Relaxed crystal structures

RbYS2 (P63/mmc), relaxed in r2SCAN+rVV10:
{"group": "P6_3/mmc", "cell": {"a": 4.041, "c": 15.235}, "sites": [["Rb", "2d", "1/3", "2/3", 0.75], ["Y", "2a", 0, 0, 0], ["S", "4f", "1/3", "2/3", 0.0971]]}

SrMgS2 (P63mc), relaxed in r2SCAN+rVV10:
{"group": "P6_3mc", "cell": {"a": 4.15, "c": 13.753}, "sites": [["Sr", "2b", "1/3", "2/3", 0.8733], ["Mg", "2a", 0, 0, 0.1483], ["S", "2a", 0, 0, -0.021], ["S", "2b", "1/3", "2/3", 0.2221]]}

SrCaS2 (P-3m1), relaxed in r2SCAN+rVV10:
{"group": "P-3m1", "cell": {"a": 4.054, "c": 7.104}, "sites": [["Ca", "1a", 0, 0, 0], ["Sr", "1b", 0, 0, 0.5], ["S", "2d", "1/3", "2/3", 0.2369]]}

SrCaS2 (P63mc), relaxed in r2SCAN+rVV10:
{"group": "P6_3mc", "cell": {"a": 4.11, "c": 27.422}, "sites": [["Ca", "2a", 0, 0, 0.0621], ["Ca", "2b", "1/3", "2/3", 0.8094], ["Sr", "2b", "1/3", "2/3", 0.1857], ["Sr", "2a", 0, 0, 0.4332], ["S", "2b", "1/3", "2/3", 0.001], ["S", "2b", "1/3", "2/3", 0.6206], ["S", "2a", 0, 0, 0.251], ["S", "2b", "1/3", "2/3", 0.368]]}

MgCdS2 (P3m1), relaxed in r2SCAN+rVV10:
{"group": "P3m1", "cell": {"a": 4.078, "c": 6.601}, "sites": [["Cd", "1a", 0, 0, 0], ["S", "1a", 0, 0, 0.3845], ["Mg", "1b", "1/3", "2/3", 0.4934], ["S", "1b", "1/3", "2/3", 0.8639]]}
